Relaxed structures from a DFT study of gaseous MoCp(CO)2; name: dicarbonyl(cyclopentadienyl)molybdenum

They can include metastable forms and fragments. An ion may have rearranged or come apart. Learned potentials proposed many of the starting structures.

The neutral form of MoCp(CO)2 (7 C, 5 H, 1 Mo and 2 O atoms, doublet), relaxed in ωB97X-D3(BJ):
15
pbc="F F F"
Mo -0.977 0.293 0.247
C 0.996 -0.671 0.914
C 0.905 -0.66 -0.517
C 0.945 0.711 -0.936
C 1.04 1.527 0.222
C 1.072 0.674 1.365
H 1.022 -1.559 1.544
H 0.9 -1.532 -1.168
H 0.925 1.063 -1.967
H 1.094 2.617 0.234
H 1.154 0.997 2.403
C -2.036 0.189 -1.403
O -2.576 0.067 -2.416
C -1.979 -1.347 0.646
O -2.486 -2.367 0.833

The cation of MoCp(CO)2 (7 C, 5 H, 1 Mo and 2 O atoms, charge +1, triplet), relaxed in ωB97X-D3(BJ):
15
pbc="F F F"
Mo -0.339 0.955 -0.362
C 1.318 -0.467 -1.18
C 1.82 0.155 0.008
C 0.98 -0.204 1.089
C -0.08 -1.028 0.569
C 0.164 -1.213 -0.839
H 1.751 -0.379 -2.178
H 2.701 0.797 0.069
H 1.118 0.082 2.132
H -0.857 -1.52 1.155
H -0.426 -1.83 -1.517
C -1.161 1.814 1.323
O -1.566 2.182 2.314
C -2.211 0.513 -1.102
O -3.211 0.142 -1.481

The anion of MoCp(CO)2 (7 C, 5 H, 1 Mo and 2 O atoms, charge -1, singlet), relaxed in ωB97X-D3(BJ):
15
pbc="F F F"
Mo -0.505 0.859 -0.372
C 0.605 -0.507 1.074
C -0.099 -1.324 0.134
C 0.534 -1.171 -1.149
C 1.596 -0.238 -0.989
C 1.675 0.155 0.376
H 0.412 -0.453 2.145
H -0.921 -2.001 0.363
H 0.254 -1.678 -2.073
H 2.25 0.119 -1.788
H 2.41 0.831 0.812
C -1.038 2.04 1.03
O -1.34 2.666 1.987
C -2.352 0.516 -0.708
O -3.481 0.185 -0.842
